Relaxed crystal structures

Y2MnBBi (Cmcm), relaxed in r2SCAN+rVV10:
{"group": "Cmcm", "cell": {"a": 4.717, "b": 40.035, "c": 4.713}, "sites": [["Y", "4c", 0, 0.0635, 0.25], ["Y", "4c", 0, 0.4362, 0.25], ["Y", "4c", 0, 0.6394, 0.25], ["Y", "4c", 0, 0.7907, 0.25], ["Mn", "8e", 0.251, 0, 0], ["B", "4c", 0, 0.5325, 0.25], ["B", "4c", 0, 0.968, 0.25], ["Bi", "4c", 0, 0.7139, 0.25], ["Bi", "4c", 0, 0.8726, 0.25]]}

Y2MnBBi (C2/m), relaxed in r2SCAN+rVV10:
{"group": "C2/m", "cell": {"a": 6.212, "b": 6.253, "c": 21.789, "beta": 94.12}, "sites": [["B", "8j", 0.3805, 0.2494, 0.0219], ["Mn", "4i", 0.1388, 0, 0.0513], ["Mn", "4i", 0.637, 0, 0.0527], ["Y", "8j", 0.4127, 0.2502, 0.1513], ["Bi", "4i", 0.6922, 0, 0.2684], ["Y", "4i", 0.1987, 0, 0.294], ["Y", "4i", 0.7309, 0, 0.424], ["Bi", "4i", 0.233, 0, 0.4325]]}

Y2MnBBi (Cmce), relaxed in r2SCAN+rVV10:
{"group": "Cmce", "cell": {"a": 43.733, "b": 6.228, "c": 6.226}, "sites": [["Mn", "8f", 0, 0.1816, 0.6815], ["Mn", "8d", 0.0301, 0, 0], ["B", "16g", 0.0312, 0.3982, 0.8981], ["Y", "16g", 0.0752, 0.1868, 0.6868], ["Bi", "8d", 0.1338, 0, 0], ["Y", "8d", 0.6484, 0, 0], ["Y", "8d", 0.2116, 0, 0], ["Bi", "8d", 0.717, 0, 0]]}

Y2MnBBi (P4/mmm), relaxed in r2SCAN+rVV10:
{"group": "P4/mmm", "cell": {"a": 4.77, "c": 39.321}, "sites": [["Y", "1a", 0, 0, 0], ["Y", "1c", 0.5, 0.5, 0], ["B", "4i", 0, 0.5, 0.0308], ["Mn", "8r", 0.251, 0.251, 0.0638], ["B", "2g", 0, 0, 0.0954], ["B", "2h", 0.5, 0.5, 0.0967], ["Y", "4i", 0, 0.5, 0.1277], ["Bi", "2g", 0, 0, 0.1918], ["Y", "2h", 0.5, 0.5, 0.2036], ["Y", "2g", 0, 0, 0.275], ["Bi", "2h", 0.5, 0.5, 0.2794], ["Bi", "2g", 0, 0, 0.3531], ["Y", "2h", 0.5, 0.5, 0.3576], ["Y", "2g", 0, 0, 0.4295], ["Bi", "2h", 0.5, 0.5, 0.4405], ["Y", "2e", 0, 0.5, 0.5]]}

Y2MnBBi (Cm), relaxed in r2SCAN+rVV10:
{"group": "Cm", "cell": {"a": 6.254, "b": 6.41, "c": 21.756, "beta": 94.08}, "sites": [["Y", "4b", 0, 0.2497, 0], ["B", "2a", 0.2637, 0, 0.0637], ["B", "2a", 0.7659, 0, 0.0611], ["B", "2a", 0.0234, 0, 0.0992], ["B", "2a", 0.5236, 0, 0.095], ["Mn", "4b", 0.2823, 0.253, 0.1267], ["Mn", "2a", 0.0546, 0, 0.203], ["Mn", "2a", 0.5465, 0, 0.1993], ["Y", "4b", 0.3261, 0.2501, 0.3024], ["Bi", "2a", 0.105, 0, 0.4188], ["Y", "2a", 0.6108, 0, 0.4422], ["Y", "2a", 0.1432, 0, 0.573], ["Bi", "2a", 0.6452, 0, 0.581], ["Bi", "2a", 0.1785, 0, 0.7163], ["Y", "2a", 0.6805, 0, 0.7243], ["Y", "2a", 0.2127, 0, 0.8547], ["Bi", "2a", 0.7187, 0, 0.8786]]}

Y2MnBBi (Cmmm), relaxed in r2SCAN+rVV10:
{"group": "Cmmm", "cell": {"a": 6.288, "b": 6.409, "c": 43.237}, "sites": [["Mn", "4i", 0, 0.25, 0], ["B", "8o", 0.2497, 0, 0.0201], ["B", "4k", 0, 0, 0.0371], ["B", "4l", 0, 0.5, 0.0363], ["Y", "8m", 0.25, 0.25, 0.0679], ["Bi", "4k", 0, 0, 0.1288], ["Y", "4l", 0, 0.5, 0.1411], ["Y", "4k", 0, 0, 0.206], ["Bi", "4l", 0, 0.5, 0.2103], ["Bi", "4k", 0, 0, 0.2781], ["Y", "4l", 0, 0.5, 0.2822], ["Y", "4k", 0, 0, 0.3476], ["Bi", "4l", 0, 0.5, 0.3593], ["Y", "8m", 0.25, 0.25, 0.4187], ["Mn", "4k", 0, 0, 0.4669], ["Mn", "4l", 0, 0.5, 0.4667], ["Mn", "4f", 0.25, 0.25, 0.5]]}

Y2MnBBi (P2/c), relaxed in r2SCAN+rVV10:
{"group": "P2/c", "cell": {"a": 4.475, "b": 43.001, "c": 4.477, "beta": 91.22}, "sites": [["Y", "2e", 0, 0.0641, 0.25], ["Y", "2e", 0, 0.4177, 0.25], ["Y", "2e", 0, 0.6562, 0.25], ["Y", "2e", 0, 0.7983, 0.25], ["Y", "2f", 0.5, 0.136, 0.25], ["Y", "2f", 0.5, 0.2783, 0.25], ["Y", "2f", 0.5, 0.5824, 0.25], ["Y", "2f", 0.5, 0.9352, 0.25], ["Mn", "2e", 0, 0.9843, 0.25], ["Mn", "2f", 0.5, 0.0152, 0.25], ["Mn", "4g", 0.2507, 0.4813, 0.4978], ["B", "2e", 0, 0.5507, 0.25], ["B", "2f", 0.5, 0.4482, 0.25], ["B", "4g", 0.2515, 0.4673, 0.0005], ["Bi", "2e", 0, 0.7259, 0.25], ["Bi", "2e", 0, 0.8758, 0.25], ["Bi", "2f", 0.5, 0.206, 0.25], ["Bi", "2f", 0.5, 0.3562, 0.25]]}

Y2MnBBi (P-1), relaxed in r2SCAN+rVV10:
{"group": "P-1", "cell": {"a": 4.118, "b": 5.691, "c": 10.397, "alpha": 101.23, "beta": 96.23, "gamma": 106.66}, "sites": [["Y", "2i", 0.0557, 0.0793, 0.3637], ["Y", "2i", 0.291, 0.6026, 0.8336], ["Mn", "2i", 0.3813, 0.6282, 0.4019], ["B", "2i", 0.149, 0.4822, 0.5624], ["Bi", "2i", 0.3771, 0.8134, 0.1471]]}

Y2MnBBi (P2), relaxed in r2SCAN+rVV10:
{"group": "P2", "cell": {"a": 4.473, "b": 43.043, "c": 4.474, "beta": 91.22}, "sites": [["Mn", "1a", 0, 0.9843, 0], ["Mn", "1d", 0.5, 0.9849, 0.5], ["Mn", "1b", 0, 0.0156, 0.5], ["Mn", "1c", 0.5, 0.0153, 0], ["Y", "1a", 0, 0.0643, 0], ["Y", "1d", 0.5, 0.0651, 0.5], ["Bi", "1b", 0, 0.1226, 0.5], ["Y", "1c", 0.5, 0.1381, 0], ["Y", "1b", 0, 0.1956, 0.5], ["Bi", "1c", 0.5, 0.2117, 0], ["Y", "1a", 0, 0.2714, 0], ["Y", "1d", 0.5, 0.2713, 0.5], ["B", "1b", 0, 0.3028, 0.5], ["B", "1c", 0.5, 0.3022, 0], ["B", "2e", 0.2512, 0.3212, 0.7502], ["Mn", "2e", 0.25, 0.335, 0.2487], ["Mn", "2e", 0.749, 0.3725, 0.2521], ["B", "2e", 0.7486, 0.3864, 0.7493], ["B", "1a", 0, 0.4044, 0], ["B", "1d", 0.5, 0.4055, 0.5], ["Y", "1b", 0, 0.4361, 0.5], ["Y", "1c", 0.5, 0.4361, 0], ["Bi", "1d", 0.5, 0.4978, 0.5], ["Y", "1a", 0, 0.5095, 0], ["Y", "1d", 0.5, 0.5771, 0.5], ["Bi", "1a", 0, 0.5791, 0], ["Bi", "1d", 0.5, 0.6494, 0.5], ["Y", "1a", 0, 0.6519, 0], ["Y", "1d", 0.5, 0.7217, 0.5], ["Bi", "1a", 0, 0.7244, 0], ["Bi", "1d", 0.5, 0.7947, 0.5], ["Y", "1a", 0, 0.7967, 0], ["Y", "1d", 0.5, 0.8645, 0.5], ["Bi", "1a", 0, 0.8756, 0], ["Y", "1b", 0, 0.9361, 0.5], ["Y", "1c", 0.5, 0.9354, 0]]}

Y2MnBBi (C2), relaxed in r2SCAN+rVV10:
{"group": "C2", "cell": {"a": 4.467, "b": 86.082, "c": 4.469, "beta": 90}, "sites": [["Mn", "2b", 0, 0.0078, 0.5], ["Mn", "2a", 0, 0.5076, 0], ["Mn", "2a", 0, 0.9922, 0], ["Mn", "2b", 0, 0.4925, 0.5], ["Y", "2a", 0, 0.0322, 0], ["Y", "2b", 0, 0.5325, 0.5], ["Bi", "2b", 0, 0.0613, 0.5], ["Y", "2a", 0, 0.5691, 0], ["Y", "2b", 0, 0.0978, 0.5], ["Bi", "2a", 0, 0.6059, 0], ["Y", "2a", 0, 0.1358, 0], ["Y", "2b", 0, 0.6358, 0.5], ["B", "2b", 0, 0.1514, 0.5], ["B", "2a", 0, 0.6512, 0], ["B", "4c", 0.2501, 0.1608, 0.7501], ["Mn", "4c", 0.2503, 0.1675, 0.2496], ["Mn", "4c", 0.7515, 0.1862, 0.2515], ["B", "4c", 0.7504, 0.193, 0.7496], ["B", "2a", 0, 0.7022, 0], ["B", "2b", 0, 0.2027, 0.5], ["Y", "2b", 0, 0.718, 0.5], ["Y", "2a", 0, 0.218, 0], ["Bi", "2b", 0, 0.2489, 0.5], ["Y", "2a", 0, 0.7547, 0], ["Y", "2b", 0, 0.2885, 0.5], ["Bi", "2a", 0, 0.7895, 0], ["Bi", "2b", 0, 0.3246, 0.5], ["Y", "2a", 0, 0.8259, 0], ["Y", "2b", 0, 0.3608, 0.5], ["Bi", "2a", 0, 0.8621, 0], ["Bi", "2b", 0, 0.3973, 0.5], ["Y", "2a", 0, 0.8983, 0], ["Y", "2b", 0, 0.4322, 0.5], ["Bi", "2a", 0, 0.9378, 0], ["Y", "2b", 0, 0.968, 0.5], ["Y", "2a", 0, 0.4676, 0]]}

YMnB (Cmcm), relaxed in r2SCAN+rVV10:
{"group": "Cmcm", "cell": {"a": 3.623, "b": 17.633, "c": 3.185}, "sites": [["Y", "4c", 0, 0.4085, 0.25], ["Mn", "4c", 0, 0.2236, 0.25], ["B", "4c", 0, 0.0164, 0.25]]}

Y2MnBBi (Cmm2), relaxed in r2SCAN+rVV10:
{"group": "Cmm2", "cell": {"a": 6.259, "b": 6.405, "c": 43.101}, "sites": [["Y", "2a", 0, 0, 0], ["Y", "2a", 0, 0, 0.141], ["Y", "2a", 0, 0, 0.2834], ["Y", "2a", 0, 0, 0.4281], ["Y", "2a", 0, 0, 0.7023], ["Y", "2b", 0, 0.5, 0.2087], ["Y", "2b", 0, 0.5, 0.3532], ["Y", "2b", 0, 0.5, 0.4958], ["Y", "2b", 0, 0.5, 0.7024], ["Y", "2b", 0, 0.5, 0.9426], ["Y", "4c", 0.25, 0.25, 0.0717], ["Y", "4c", 0.25, 0.25, 0.5668], ["Y", "4c", 0.25, 0.25, 0.8673], ["Mn", "2a", 0, 0, 0.6154], ["Mn", "2b", 0, 0.5, 0.6161], ["Mn", "4c", 0.25, 0.25, 0.6449], ["Mn", "4d", 0.2504, 0, 0.7664], ["Mn", "4e", 0, 0.2488, 0.8037], ["B", "2a", 0, 0, 0.8365], ["B", "2b", 0, 0.5, 0.8358], ["B", "4c", 0.25, 0.25, 0.734], ["B", "4d", 0.2493, 0, 0.8176], ["B", "4e", 0, 0.2496, 0.7525], ["Bi", "2a", 0, 0, 0.2107], ["Bi", "2a", 0, 0, 0.3558], ["Bi", "2a", 0, 0, 0.5069], ["Bi", "2a", 0, 0, 0.9267], ["Bi", "2b", 0, 0.5, 0.0159], ["Bi", "2b", 0, 0.5, 0.1292], ["Bi", "2b", 0, 0.5, 0.2809], ["Bi", "2b", 0, 0.5, 0.4261]]}
